Relaxed structures from a DFT study of La in place of Hf at the 180° domain wall on (100) in polar orthorhombic (Pca21) Hf0.5Zr0.5O2

They can include metastable forms and reference structures, such as a clean host or a free molecule. Learned potentials proposed many of the starting structures, and made any amorphous part.

The defect with the wall at one place (Hf31LaO128Zr32, charge -1), relaxed in r2SCAN+rVV10:
192
Lattice="5.0629 5.039 0 -5.0629 5.039 0 0.1845 -0.3159 42.0486" pbc="T T T"
O -1.258 3.9 0.143
O 3.805 3.9 0.144
O -3.837 6.131 0.511
O 1.226 6.131 0.511
Hf -0.181 2.44 1.158
Hf -0.181 7.479 1.158
Zr -2.666 4.782 1.475
Zr 2.397 4.783 1.475
O -0.999 5.875 2.143
O 4.064 5.875 2.143
O 1.12 3.393 2.504
O 1.12 8.432 2.504
O -1.407 3.43 2.745
O -1.407 8.469 2.745
O -3.468 5.777 3.227
O 1.595 5.777 3.227
Hf -0.158 4.766 3.783
Hf -0.158 9.805 3.783
Zr 2.393 2.392 4.096
Zr 2.393 7.431 4.096
O -0.874 1.385 4.7
O -0.874 6.424 4.7
O 1.126 3.766 5.138
O 1.127 8.805 5.138
O -1.388 3.764 5.353
O 3.675 3.764 5.353
O -3.392 6.446 5.87
O 1.671 6.446 5.87
Hf -0.137 2.399 6.406
Hf -0.137 7.438 6.406
Zr -2.66 4.751 6.725
Zr 2.403 4.751 6.725
O -0.832 5.746 7.292
O 4.231 5.746 7.292
O 1.147 3.363 7.769
O 1.147 8.402 7.768
O -1.372 3.369 7.968
O -1.372 8.408 7.968
O -3.373 5.714 8.492
O 1.689 5.714 8.492
Hf -0.117 4.716 9.028
Hf -0.117 9.755 9.028
Zr 2.416 2.372 9.349
Zr 2.417 7.41 9.349
O -0.828 1.354 9.91
O -0.828 6.393 9.91
O 1.154 3.736 10.389
O 1.154 8.775 10.389
O -1.357 3.722 10.597
O 3.705 3.722 10.597
O -3.372 6.408 11.086
O 1.691 6.408 11.086
Hf -0.106 2.348 11.653
Hf -0.106 7.386 11.652
Zr -2.64 4.725 11.975
Zr 2.423 4.725 11.975
O -0.858 5.729 12.55
O 4.204 5.73 12.55
O 1.174 3.335 12.998
O 1.174 8.374 12.996
O -1.34 3.329 13.232
O -1.34 8.368 13.232
O -3.475 5.757 13.642
O 1.587 5.757 13.643
Hf -0.059 4.657 14.279
Hf -0.059 9.695 14.278
Zr 2.438 2.32 14.598
Zr 2.439 7.359 14.597
O -1.216 5.993 15.236
O 3.846 5.992 15.236
O -3.717 3.783 15.613
O 1.346 3.784 15.617
O -1.147 3.529 15.855
O -1.148 8.567 15.854
O 1.407 1.313 16.217
O 1.408 6.351 16.218
Zr -2.24 4.989 16.907
Zr 2.824 4.988 16.908
Hf 0.263 2.651 17.224
Hf 0.262 7.687 17.221
O -1.394 1.559 17.811
O -1.396 6.598 17.812
O -3.522 3.983 18.232
O 1.542 3.985 18.242
O -0.972 3.974 18.474
O 4.09 3.973 18.469
O 1.059 1.577 18.903
O 1.056 6.615 18.905
Zr -2.224 2.59 19.529
Zr -2.222 7.629 19.53
Hf -4.76 4.965 19.845
Hf 0.304 4.967 19.853
O -1.494 5.941 20.372
O 3.562 5.935 20.368
O -3.508 3.591 20.855
O 1.557 3.587 20.881
O -0.953 3.58 21.083
O -0.953 8.611 21.074
O 1.021 0.936 21.545
O 1.026 5.962 21.559
Zr -2.231 4.936 22.15
Zr 2.849 4.937 22.151
Hf 0.31 2.598 22.477
Hf 0.302 7.623 22.483
O -1.497 1.606 22.959
O -1.507 6.631 22.984
O -3.515 3.946 23.457
O 1.563 3.958 23.527
O -0.966 3.956 23.705
O 4.107 3.968 23.668
O 1.034 1.568 24.179
O 0.988 6.612 24.225
Zr -2.227 2.588 24.763
Zr 2.869 2.573 24.781
Hf 0.328 4.853 25.127
Hf -4.787 4.97 25.085
O 3.567 5.985 25.608
O -1.413 5.981 25.716
O -3.437 3.681 26.032
O 1.543 3.376 26.168
O -1.036 8.706 26.217
O -0.95 3.563 26.362
O 1.128 5.684 26.789
O 0.883 0.805 26.923
Zr -2.285 4.888 27.442
Zr 2.861 4.892 27.435
La 0.281 7.517 27.696
Hf 0.291 2.56 27.771
O -1.618 1.63 28.255
O -1.849 6.615 28.337
O 1.543 3.911 28.832
O -3.451 4.045 28.982
O -0.945 3.957 29.001
O 4.019 3.982 29.113
O 0.812 1.624 29.617
O 1.077 6.522 29.693
Zr 2.767 2.543 30.096
Zr -2.208 2.553 30.089
Hf -4.773 4.88 30.436
Hf 0.302 4.866 30.432
O -1.53 5.867 30.952
O 3.524 5.888 31.007
O -3.503 3.491 31.539
O 1.549 3.519 31.516
O -0.959 3.505 31.686
O -0.964 8.549 31.701
O 1.016 0.842 32.202
O 0.96 5.837 32.26
Zr -2.22 4.88 32.708
Zr 2.833 4.89 32.719
Hf 0.314 7.572 33.046
Hf 0.311 2.531 33.054
O -1.502 1.543 33.608
O -1.519 6.583 33.596
O -3.487 3.889 34.141
O 1.573 3.874 34.139
O -0.946 3.896 34.317
O 4.115 3.892 34.324
O 1.011 1.514 34.819
O 1.018 6.56 34.831
Zr -2.207 2.507 35.346
Zr 2.856 2.501 35.341
Hf -4.727 4.847 35.668
Hf 0.338 4.851 35.666
O -1.48 5.84 36.229
O 3.582 5.843 36.232
O 1.588 3.487 36.748
O -3.475 3.487 36.753
O -0.927 3.479 36.954
O -0.928 8.517 36.956
O 1.065 0.82 37.409
O 1.062 5.855 37.413
Zr -2.193 4.86 37.971
Zr 2.869 4.859 37.97
Hf 0.358 2.489 38.289
Hf 0.358 7.527 38.291
O -1.398 1.474 38.88
O -1.398 6.513 38.88
O -3.456 3.822 39.355
O 1.607 3.821 39.354
O -0.921 3.862 39.591
O 4.142 3.862 39.592
O 1.191 1.384 39.969
O 1.192 6.423 39.97
Zr -2.195 2.468 40.596
Zr 2.867 2.468 40.596
Hf -4.684 4.81 40.914
Hf 0.379 4.809 40.914
O -1.034 1.114 41.601
O -1.034 6.153 41.6
O 1.454 3.351 41.954
O 1.454 8.39 41.954

The defect with the wall at one place (Hf31LaO128Zr32, charge -1), relaxed in r2SCAN+rVV10:
192
Lattice="5.0629 5.039 0 -5.0629 5.039 0 0.1845 -0.3159 42.0486" pbc="T T T"
O -1.272 3.877 0.088
O 3.79 3.878 0.087
O -3.84 6.135 0.417
O 1.224 6.136 0.416
Hf -0.173 2.453 1.133
Hf -0.173 7.492 1.131
Zr -2.666 4.809 1.438
Zr 2.396 4.81 1.438
O -0.993 5.889 2.063
O 4.065 5.893 2.068
O 1.117 3.434 2.444
O 1.118 8.472 2.442
O -1.404 3.467 2.689
O -1.404 8.505 2.684
O -3.466 5.835 3.143
O 1.595 5.831 3.147
Hf -0.164 9.859 3.75
Hf -0.167 4.824 3.752
Zr 2.386 2.457 4.066
Zr 2.387 7.488 4.071
O -0.859 1.462 4.627
O -0.868 6.508 4.615
O 1.125 3.851 5.084
O 1.127 8.887 5.076
O -1.396 3.831 5.289
O 3.665 3.847 5.287
O -3.401 6.531 5.797
O 1.68 6.532 5.809
Hf -0.136 2.495 6.368
Hf -0.138 7.536 6.375
Zr 2.4 4.843 6.707
Zr -2.652 4.854 6.696
O -0.79 5.805 7.168
O 4.214 5.849 7.227
O 1.139 3.472 7.727
O 1.145 8.516 7.711
O -1.369 3.484 7.908
O -1.381 8.494 7.885
O -3.35 5.856 8.408
O 1.702 5.836 8.465
Hf -0.124 4.832 8.989
Hf 4.952 4.846 8.984
Zr 2.387 2.517 9.331
Zr 2.475 7.544 9.322
O -0.903 6.484 9.732
O -0.635 1.587 9.805
O -3.84 3.945 10.304
O 1.124 3.92 10.418
O 3.63 4.01 10.439
O -1.365 3.875 10.589
O 2.027 6.579 11.084
O -3.268 6.632 11.166
Hf -0.114 2.524 11.649
La -0.103 7.482 11.725
Zr -2.682 4.855 11.985
Zr 2.462 4.852 11.977
O -0.705 0.768 12.498
O -0.948 5.647 12.629
O 1.126 3.527 13.06
O -1.368 3.341 13.25
O 1.213 8.671 13.206
O 3.614 3.644 13.385
O 1.594 5.943 13.708
O -3.385 5.947 13.818
Hf -0.151 4.818 14.292
Hf 4.963 4.934 14.334
Zr 2.372 7.579 14.64
Zr 2.404 2.555 14.658
O -0.849 1.539 15.236
O -0.804 6.582 15.19
O 1.141 3.921 15.72
O -3.932 3.934 15.757
O -1.39 3.926 15.887
O 3.689 3.914 15.955
O 1.694 6.601 16.447
O 1.685 1.576 16.473
Hf -0.135 2.562 16.939
Hf -0.128 7.587 16.933
Zr -2.669 4.901 17.27
Zr 2.409 4.899 17.272
O -0.829 5.909 17.844
O -0.824 0.883 17.858
O 1.129 3.54 18.346
O 1.13 8.571 18.354
O -1.382 3.539 18.52
O 3.682 3.542 18.544
O -3.358 5.884 19.084
O 1.7 5.889 19.081
Hf -0.129 4.918 19.56
Hf 4.935 4.916 19.567
Zr 2.404 2.566 19.89
Zr 2.402 7.605 19.89
O -0.819 1.57 20.474
O -0.817 6.608 20.472
O -3.921 3.952 20.967
O 1.141 3.952 20.962
O -1.375 3.95 21.144
O 3.688 3.948 21.154
O 1.699 1.609 21.694
O 1.699 6.648 21.692
Hf -0.119 2.597 22.187
Hf -0.118 7.635 22.189
Zr -2.653 4.938 22.509
Zr 2.411 4.939 22.51
O -0.83 0.923 23.099
O -0.83 5.96 23.098
O 1.145 3.579 23.578
O 1.145 8.618 23.579
O -1.366 3.587 23.779
O 3.698 3.588 23.782
O -3.374 5.939 24.282
O 1.688 5.939 24.282
Hf -0.114 4.966 24.814
Hf 4.949 4.967 24.814
Zr -2.65 2.59 25.134
Zr 2.413 2.59 25.134
O -0.867 1.58 25.745
O -0.867 6.619 25.745
O -3.9 3.975 26.183
O 1.163 3.975 26.183
O -1.351 3.985 26.415
O 3.712 3.984 26.416
O 1.583 1.559 26.839
O 1.583 6.598 26.839
Hf -0.072 2.651 27.44
Hf -0.072 7.69 27.44
Zr -2.635 4.99 27.756
Zr 2.428 4.99 27.756
O -1.22 1.314 28.433
O -1.22 6.353 28.433
O 1.335 3.53 28.799
O 1.335 8.568 28.799
O -1.159 3.783 29.04
O 3.904 3.783 29.041
O -3.659 5.994 29.413
O 1.404 5.994 29.413
Zr -2.251 2.321 30.067
Zr -2.251 7.36 30.067
Hf 0.248 4.659 30.383
Hf 0.248 9.698 30.383
O -1.398 5.76 31.01
O 3.664 5.76 31.01
O 1.527 3.329 31.42
O 1.527 8.368 31.42
O -0.987 3.34 31.661
O -0.987 8.379 31.661
O 1.051 0.694 32.095
O 1.051 5.734 32.095
Zr -2.236 4.726 32.69
Zr 2.826 4.726 32.69
Hf 0.293 2.345 33.008
Hf 0.293 7.384 33.008
O -1.496 6.403 33.571
O 3.567 6.403 33.571
O -3.521 3.721 34.052
O 1.542 3.721 34.052
O -0.97 3.731 34.274
O 4.093 3.731 34.274
O 1.027 1.346 34.731
O 1.027 6.385 34.731
Zr -2.232 2.372 35.32
Zr -2.232 7.411 35.32
Hf -4.758 4.717 35.633
Hf 0.305 4.717 35.633
O -1.484 5.728 36.175
O 3.579 5.729 36.175
O -3.504 3.376 36.678
O 1.559 3.376 36.678
O -0.96 3.374 36.906
O -0.96 8.413 36.906
O 1.049 0.727 37.33
O 1.049 5.766 37.33
Zr -2.218 4.768 37.948
Zr 2.845 4.768 37.948
Hf 0.331 2.388 38.258
Hf 0.332 7.427 38.258
O -1.42 1.381 38.824
O -1.42 6.421 38.824
O -3.49 3.746 39.285
O 1.572 3.746 39.285
O -0.948 3.777 39.539
O 4.115 3.777 39.539
O 1.179 1.31 39.888
O 1.179 6.348 39.887
Zr -2.232 2.408 40.578
Zr 2.831 2.409 40.577
Hf -4.719 4.767 40.877
Hf 0.344 4.766 40.877
O -1.038 1.092 41.541
O -1.038 6.131 41.539
O 1.444 3.34 41.892
O 1.444 8.379 41.89

The defect with the wall at one place (Hf31LaO128Zr32, charge -1), relaxed in r2SCAN+rVV10:
192
Lattice="5.0629 5.039 0 -5.0629 5.039 0 0.1845 -0.3159 42.0486" pbc="T T T"
O -1.252 3.898 0.124
O 3.81 3.898 0.124
O -3.831 6.131 0.487
O 1.232 6.131 0.487
Hf -0.178 2.437 1.148
Hf -0.178 7.476 1.148
Zr -2.664 4.78 1.465
Zr 2.399 4.78 1.465
O -0.994 5.87 2.118
O 4.069 5.87 2.118
O 1.123 3.388 2.484
O 1.124 8.427 2.484
O -1.404 3.427 2.725
O -1.404 8.466 2.725
O -3.465 5.774 3.203
O 1.598 5.774 3.203
Hf -0.155 4.762 3.772
Hf -0.155 9.8 3.772
Zr 2.395 2.389 4.087
Zr 2.395 7.427 4.087
O -0.87 1.383 4.676
O -0.87 6.422 4.676
O 1.129 3.764 5.119
O 1.129 8.803 5.118
O -1.385 3.759 5.333
O 3.677 3.759 5.332
O -3.39 6.442 5.846
O 1.673 6.441 5.846
Hf -0.135 2.395 6.395
Hf -0.135 7.434 6.395
Zr -2.657 4.747 6.715
Zr 2.405 4.747 6.715
O -0.828 5.74 7.269
O 4.234 5.74 7.268
O 1.149 3.357 7.749
O 1.15 8.396 7.748
O -1.37 3.366 7.948
O -1.37 8.404 7.947
O -3.371 5.71 8.469
O 1.692 5.709 8.469
Hf -0.114 4.709 9.018
Hf -0.114 9.749 9.017
Zr 2.419 2.367 9.339
Zr 2.42 7.405 9.34
O -0.823 1.351 9.886
O -0.825 6.389 9.886
O 1.157 3.733 10.371
O 1.158 8.772 10.367
O -1.354 3.715 10.578
O 3.708 3.717 10.576
O -3.37 6.403 11.064
O 1.693 6.401 11.063
Hf -0.103 2.342 11.643
Hf -0.104 7.381 11.641
Zr -2.635 4.721 11.966
Zr 2.425 4.72 11.967
O -0.853 5.722 12.528
O 4.205 5.724 12.526
O 1.177 3.328 12.983
O 1.18 8.366 12.97
O -1.336 3.325 13.216
O -1.337 8.361 13.209
O -3.473 5.753 13.619
O 1.587 5.752 13.623
Hf -0.057 4.648 14.273
Hf -0.053 9.682 14.265
Zr 2.441 2.315 14.591
Zr 2.445 7.349 14.587
O -1.213 5.986 15.218
O 3.849 5.977 15.213
O -3.714 3.773 15.576
O 1.351 3.783 15.606
O -1.142 3.519 15.844
O -1.146 8.55 15.832
O 1.407 1.313 16.195
O 1.422 6.346 16.206
Zr -2.247 4.979 16.898
Zr 2.838 4.979 16.896
Hf 0.272 2.648 17.221
Hf 0.261 7.665 17.216
O -1.369 1.542 17.797
O -1.395 6.575 17.817
O -3.537 3.974 18.168
O 1.542 3.992 18.243
O 4.092 3.979 18.429
O -0.985 3.966 18.468
O 1.094 1.571 18.886
O 1.042 6.613 18.92
Zr -2.244 2.606 19.511
Zr -2.2 7.637 19.529
Hf -4.803 5.022 19.822
Hf 0.311 4.897 19.869
O 3.599 6.049 20.396
O -1.387 6.041 20.499
O -3.458 3.722 20.758
O 1.517 3.418 20.895
O -1.054 8.754 20.97
O -0.968 3.616 21.123
O 1.157 5.755 21.493
O 0.895 0.853 21.658
Zr -2.304 4.925 22.192
Zr 2.852 4.932 22.187
La 0.257 7.547 22.437
Hf 0.272 2.597 22.514
O -1.62 1.661 23.016
O -1.856 6.644 23.098
O 1.522 3.949 23.568
O -3.473 4.076 23.725
O -0.964 3.992 23.756
O 4.001 4.016 23.863
O 0.801 1.658 24.363
O 1.062 6.553 24.434
Zr -2.228 2.59 24.838
Zr 2.749 2.579 24.845
Hf -4.792 4.918 25.183
Hf 0.28 4.903 25.181
O -1.548 5.905 25.704
O 3.506 5.924 25.756
O -3.523 3.529 26.287
O 1.528 3.558 26.264
O -0.979 3.541 26.434
O -0.984 8.584 26.446
O 0.994 0.879 26.953
O 0.94 5.876 27.01
Zr -2.241 4.916 27.457
Zr 2.813 4.926 27.466
Hf 0.289 2.57 27.803
Hf 0.291 7.611 27.794
O -1.547 6.625 28.339
O -1.53 1.585 28.351
O -3.509 3.927 28.893
O 1.552 3.912 28.892
O -0.966 3.936 29.057
O 4.095 3.934 29.063
O 0.977 1.555 29.578
O 0.983 6.602 29.589
Zr -2.229 2.544 30.089
Zr 2.834 2.538 30.084
Hf -4.755 4.883 30.419
Hf 0.31 4.887 30.417
O -1.527 5.86 30.959
O 3.535 5.863 30.962
O -3.501 3.516 31.511
O 1.562 3.516 31.506
O -0.951 3.505 31.678
O -0.952 8.543 31.68
O 1.005 0.837 32.192
O 1.001 5.873 32.196
Zr -2.216 4.88 32.708
Zr 2.846 4.88 32.707
Hf 0.322 2.537 33.039
Hf 0.322 7.575 33.04
O -1.501 1.543 33.579
O -1.501 6.582 33.579
O -3.483 3.885 34.122
O 1.58 3.885 34.121
O -0.941 3.893 34.303
O 4.122 3.892 34.304
O 1.025 1.514 34.799
O 1.025 6.554 34.8
Zr -2.199 2.502 35.334
Zr 2.864 2.502 35.334
Hf -4.72 4.85 35.658
Hf 0.343 4.85 35.658
O -1.473 5.841 36.209
O 3.59 5.842 36.209
O -3.469 3.485 36.73
O 1.594 3.485 36.73
O -0.921 3.48 36.937
O -0.921 8.519 36.937
O 1.072 0.82 37.388
O 1.072 5.858 37.388
Zr -2.188 4.858 37.962
Zr 2.875 4.858 37.962
Hf 0.363 2.486 38.28
Hf 0.363 7.525 38.28
O -1.392 1.473 38.856
O -1.393 6.512 38.856
O -3.451 3.821 39.335
O 1.612 3.82 39.335
O -0.916 3.859 39.572
O 4.147 3.859 39.572
O 1.199 1.381 39.945
O 1.198 6.419 39.945
Zr -2.192 2.467 40.586
Zr 2.871 2.467 40.586
Hf -4.678 4.809 40.904
Hf 0.385 4.809 40.904
O -1.027 1.114 41.575
O -1.027 6.153 41.575
O 1.459 3.349 41.934
O 1.459 8.388 41.934

The defect with the wall at one place (Hf31LaO128Zr32, charge -1), relaxed in r2SCAN+rVV10:
192
Lattice="5.0629 5.039 0 -5.0629 5.039 0 0.1845 -0.3159 42.0486" pbc="T T T"
O -1.263 3.892 0.125
O 3.8 3.892 0.125
O -3.84 6.14 0.473
O 1.223 6.14 0.473
Hf -0.168 2.461 1.151
Hf -0.168 7.5 1.151
Zr -2.658 4.815 1.457
Zr 2.405 4.815 1.457
O -0.997 5.908 2.117
O 4.066 5.908 2.117
O 1.121 3.445 2.482
O 1.121 8.484 2.482
O -1.4 3.475 2.727
O -1.4 8.514 2.727
O -3.464 5.84 3.194
O 1.599 5.84 3.194
Hf -0.161 4.834 3.77
Hf 4.902 4.834 3.77
Zr 2.389 2.459 4.085
Zr 2.389 7.498 4.085
O -0.867 1.468 4.672
O -0.867 6.507 4.672
O 1.128 3.854 5.117
O 1.128 8.893 5.117
O -1.393 3.852 5.328
O 3.67 3.852 5.328
O -3.396 6.54 5.848
O 1.667 6.54 5.848
Hf -0.138 2.507 6.391
Hf -0.138 7.546 6.391
Zr -2.66 4.85 6.714
Zr 2.403 4.85 6.714
O -0.834 0.817 7.261
O -0.834 5.856 7.261
O 1.139 3.482 7.751
O 1.139 8.521 7.75
O -1.376 3.489 7.941
O -1.376 8.528 7.941
O -3.365 5.84 8.473
O 1.698 5.84 8.473
Hf -0.126 4.861 9.011
Hf 4.937 4.861 9.01
Zr 2.41 2.508 9.339
Zr 2.411 7.546 9.34
O -0.812 1.52 9.872
O -0.815 6.558 9.872
O -3.911 3.901 10.369
O 1.151 3.901 10.372
O -1.367 3.889 10.558
O 3.696 3.89 10.556
O -3.361 6.589 11.088
O 1.703 6.587 11.086
Hf -0.111 2.545 11.636
Hf -0.111 7.584 11.634
Zr -2.64 4.888 11.96
Zr 2.421 4.884 11.959
O -0.819 0.86 12.493
O -0.814 5.898 12.493
O 1.158 3.516 12.99
O 1.159 8.557 12.982
O -1.353 3.537 13.19
O -1.355 8.57 13.185
O -3.364 5.889 13.68
O 1.697 5.886 13.678
Hf -0.101 4.908 14.259
Hf 4.959 4.908 14.257
Zr 2.425 2.533 14.589
Zr 2.428 7.569 14.584
O -0.843 1.537 15.134
O -0.857 6.565 15.136
O -3.882 3.924 15.577
O 1.177 3.926 15.601
O -1.336 3.929 15.831
O 3.724 3.931 15.813
O 1.601 6.539 16.233
O 1.59 1.5 16.252
Hf -0.059 2.607 16.885
Hf -0.056 7.647 16.874
Zr -2.615 4.937 17.21
Zr 2.437 4.936 17.218
O -1.18 1.247 17.832
O -1.19 6.299 17.838
O 1.352 3.449 18.225
O 1.335 8.514 18.169
O 3.917 3.744 18.428
O -1.154 3.726 18.47
O 1.425 5.912 18.819
O -3.573 5.914 18.87
Zr -2.252 2.271 19.512
Zr -2.187 7.306 19.525
Hf 0.234 9.701 19.813
Hf 0.293 4.516 19.864
O -1.261 5.79 20.545
O 3.746 5.831 20.456
O 1.588 8.409 20.747
O 1.475 3.054 20.851
O -1.077 8.46 20.988
O -0.985 3.334 21.152
O 1.238 5.474 21.408
O -4.13 5.566 21.663
Zr -2.312 4.636 22.193
Zr 2.876 4.664 22.201
La 0.25 7.21 22.427
Hf 0.271 2.278 22.501
O 3.462 6.409 23.044
O -1.847 6.342 23.12
O 1.523 3.665 23.532
O -3.474 3.782 23.72
O -0.956 3.708 23.77
O 4.012 3.728 23.867
O 0.817 1.383 24.359
O 1.084 6.27 24.424
Zr -2.227 2.341 24.847
Zr -2.318 7.36 24.842
Hf 0.275 4.641 25.18
Hf 0.272 9.691 25.182
O -1.536 5.662 25.711
O 3.522 5.677 25.758
O 1.53 3.322 26.258
O 1.542 8.331 26.29
O -0.983 3.303 26.444
O -0.986 8.346 26.453
O 0.94 5.65 27.009
O -4.067 5.689 26.952
Zr -2.238 4.7 27.462
Zr 2.816 4.709 27.465
Hf 0.291 2.343 27.805
Hf 0.291 7.386 27.798
O -1.551 6.414 28.347
O 3.529 6.413 28.356
O -3.514 3.725 28.894
O 1.546 3.709 28.889
O -0.967 3.733 29.059
O 4.094 3.732 29.065
O 0.979 1.359 29.581
O 0.986 6.406 29.592
Zr -2.234 2.362 30.091
Zr -2.235 7.396 30.087
Hf -4.761 4.695 30.421
Hf 0.304 4.699 30.418
O -1.525 5.687 30.961
O 3.537 5.69 30.964
O 1.56 3.351 31.508
O 1.561 8.389 31.513
O -0.959 3.34 31.681
O -0.959 8.378 31.683
O 0.997 0.679 32.193
O 0.993 5.715 32.197
Zr -2.22 4.734 32.709
Zr 2.842 4.734 32.709
Hf 0.318 2.384 33.04
Hf 0.318 7.423 33.042
O -1.512 1.406 33.583
O -1.513 6.445 33.583
O -3.494 3.756 34.122
O 1.568 3.755 34.121
O -0.947 3.764 34.304
O 4.116 3.763 34.304
O 1.021 1.391 34.801
O 1.021 6.43 34.802
Zr -2.211 2.393 35.335
Zr -2.212 7.432 35.335
Hf -4.732 4.735 35.66
Hf 0.33 4.735 35.659
O -1.477 5.741 36.21
O 3.585 5.741 36.211
O -3.477 3.391 36.732
O 1.586 3.392 36.731
O -0.936 3.387 36.939
O -0.936 8.426 36.94
O 1.057 0.734 37.389
O 1.057 5.772 37.39
Zr -2.196 4.783 37.964
Zr 2.866 4.783 37.963
Hf 0.353 2.409 38.281
Hf 0.353 7.448 38.281
O -1.408 1.403 38.867
O -1.408 6.442 38.866
O -3.47 3.768 39.331
O 1.592 3.768 39.331
O -0.929 3.799 39.574
O 4.134 3.799 39.574
O 1.186 1.338 39.945
O 1.186 6.377 39.945
Zr -2.212 2.427 40.592
Zr 2.851 2.427 40.592
Hf -4.704 4.781 40.899
Hf 0.36 4.781 40.899
O -1.034 1.1 41.589
O -1.034 6.139 41.589
O 1.454 3.351 41.932
O 1.454 8.39 41.932

The defect with the wall at one place (Hf31LaO128Zr32, charge -1), relaxed in r2SCAN+rVV10:
192
Lattice="5.0629 5.039 0 -5.0629 5.039 0 0.1845 -0.3159 42.0486" pbc="T T T"
O -1.267 3.891 0.126
O 3.795 3.891 0.126
O -3.843 6.131 0.481
O 1.22 6.131 0.481
Hf -0.181 2.443 1.15
Hf -0.181 7.482 1.15
Zr -2.667 4.79 1.462
Zr 2.396 4.79 1.462
O -0.997 5.877 2.121
O 4.066 5.877 2.121
O 1.122 3.402 2.484
O 1.122 8.44 2.484
O -1.404 3.439 2.726
O -1.404 8.478 2.726
O -3.464 5.791 3.202
O 1.599 5.791 3.202
Hf -0.153 4.777 3.773
Hf -0.153 9.816 3.773
Zr 2.4 2.404 4.088
Zr 2.4 7.443 4.088
O -0.86 1.405 4.677
O -0.86 6.444 4.677
O 1.138 3.786 5.119
O 1.138 8.825 5.119
O -1.378 3.781 5.331
O 3.685 3.782 5.331
O -3.377 6.465 5.852
O 1.686 6.465 5.851
Hf -0.122 2.423 6.395
Hf -0.122 7.462 6.395
Zr -2.642 4.772 6.718
Zr 2.421 4.771 6.717
O -0.807 5.764 7.266
O 4.255 5.764 7.266
O 1.165 3.386 7.753
O 1.165 8.425 7.753
O -1.354 3.393 7.942
O -1.354 8.432 7.941
O -3.339 5.738 8.48
O 1.723 5.738 8.48
Hf -0.094 4.746 9.015
Hf -0.095 9.785 9.014
Zr 2.445 2.4 9.344
Zr 2.446 7.439 9.344
O -0.778 1.405 9.874
O -0.78 6.442 9.875
O 1.185 3.778 10.376
O 1.185 8.817 10.375
O -1.329 3.767 10.56
O 3.734 3.768 10.557
O -3.312 6.46 11.097
O 1.751 6.459 11.095
Hf -0.072 2.405 11.637
Hf -0.072 7.444 11.636
Zr -2.597 4.753 11.967
Zr 2.465 4.753 11.967
O -0.757 5.746 12.494
O 4.304 5.746 12.493
O 1.21 3.362 12.992
O 1.21 8.402 12.989
O -1.305 3.381 13.184
O -1.307 8.414 13.178
O -3.3 5.721 13.707
O 1.759 5.721 13.703
Hf -0.047 4.726 14.262
Hf -0.047 9.764 14.262
Zr 2.487 2.375 14.587
Zr 2.49 7.418 14.592
O -0.748 1.371 15.127
O -0.766 6.397 15.131
O -3.824 3.763 15.598
O 1.23 3.753 15.603
O -1.278 3.735 15.83
O 3.789 3.737 15.802
O -3.301 6.431 16.312
O 1.752 6.415 16.28
Hf -0.025 2.384 16.904
Hf -0.025 7.419 16.889
Zr 2.495 4.729 17.194
Zr -2.549 4.753 17.224
O -0.784 5.787 17.815
O 4.258 5.779 17.787
O 1.25 3.373 18.218
O 1.262 8.404 18.186
O -1.267 8.387 18.44
O -1.237 3.409 18.488
O 1.703 5.771 18.807
O -3.404 5.779 18.865
Hf -0.018 9.748 19.514
Hf 0.044 4.763 19.581
Zr 2.471 2.333 19.83
Zr 2.577 7.365 19.804
O -0.94 1.166 20.516
O -1.135 6.086 20.573
O 1.26 3.635 20.842
O -3.666 3.759 20.756
O 3.783 3.719 20.982
O -1.17 3.607 21.152
O 1.514 6.131 21.206
O 1.466 1.265 21.506
Zr -2.36 4.878 22.225
Zr 2.698 4.894 22.232
Hf 0.132 2.493 22.405
La 0.142 7.482 22.392
O -1.56 1.507 23.082
O -1.645 6.403 23.304
O 1.436 3.825 23.461
O -3.549 3.984 23.668
O -1.016 3.839 23.808
O 3.918 3.925 23.881
O 0.838 1.522 24.261
O 1.119 6.383 24.304
Zr -2.284 2.508 24.842
Zr 2.678 2.489 24.833
Hf -4.855 4.856 25.161
Hf 0.184 4.859 25.163
O -1.564 5.868 25.782
O 3.51 5.887 25.776
O 1.441 3.522 26.217
O 1.461 8.514 26.249
O -1.057 3.486 26.459
O -1.063 8.526 26.459
O 0.962 0.844 26.919
O 0.919 5.858 26.962
Zr -2.307 4.859 27.47
Zr 2.748 4.872 27.455
Hf 0.222 2.509 27.79
Hf 0.22 7.553 27.787
O -1.576 1.516 28.359
O -1.585 6.553 28.365
O -3.582 3.861 28.88
O 1.484 3.852 28.868
O -1.032 3.875 29.068
O 4.027 3.879 29.07
O 0.932 1.491 29.563
O 0.939 6.534 29.574
Zr -2.29 2.486 30.088
Zr 2.773 2.486 30.084
Hf -4.815 4.832 30.416
Hf 0.249 4.835 30.414
O -1.572 5.818 30.966
O 3.489 5.82 30.967
O -3.557 3.473 31.504
O 1.505 3.475 31.498
O -1.009 3.459 31.684
O -1.009 8.498 31.685
O 0.956 0.797 32.186
O 0.954 5.833 32.19
Zr -2.268 4.84 32.708
Zr 2.794 4.84 32.709
Hf 0.271 2.494 33.038
Hf 0.272 7.533 33.04
O -1.546 1.5 33.583
O -1.546 6.54 33.583
O -3.532 3.846 34.119
O 1.531 3.845 34.118
O -0.987 3.855 34.307
O 4.075 3.854 34.308
O 0.983 1.476 34.797
O 0.984 6.515 34.798
Zr -2.244 2.468 35.335
Zr 2.819 2.467 35.335
Hf -4.763 4.816 35.659
Hf 0.3 4.816 35.659
O -1.508 5.813 36.212
O 3.554 5.814 36.212
O -3.507 3.458 36.73
O 1.556 3.459 36.73
O -0.96 3.452 36.942
O -0.961 8.491 36.942
O 1.037 0.795 37.387
O 1.037 5.833 37.387
Zr -2.222 4.836 37.965
Zr 2.841 4.836 37.965
Hf 0.332 2.463 38.282
Hf 0.331 7.502 38.282
O -1.421 1.448 38.862
O -1.421 6.487 38.862
O -3.481 3.8 39.335
O 1.582 3.8 39.335
O -0.944 3.839 39.577
O 4.119 3.839 39.577
O 1.173 1.364 39.944
O 1.173 6.403 39.944
Zr -2.217 2.448 40.591
Zr 2.845 2.448 40.591
Hf -4.704 4.796 40.904
Hf 0.359 4.796 40.904
O -1.044 1.107 41.584
O -1.044 6.146 41.584
O 1.444 3.348 41.935
O 1.444 8.387 41.935
